Relaxed crystal structures

BeSnSb2 (I-42d), relaxed in HSEsol:
{"group": "I-42d", "cell": {"a": 6.006, "c": 12.057}, "sites": [["Be", "4a", 0, 0, 0], ["Sn", "4b", 0, 0, 0.5], ["Sb", "8d", 0.1988, 0.25, 0.125]]}

AgGaTe2 (I-42d), relaxed in PBEsol:
{"group": "I-42d", "cell": {"a": 6.27, "c": 12.138}, "sites": [["Ag", "4a", 0, 0, 0], ["Ga", "4b", 0, 0, 0.5], ["Te", "8d", 0.2635, 0.25, 0.125]]}
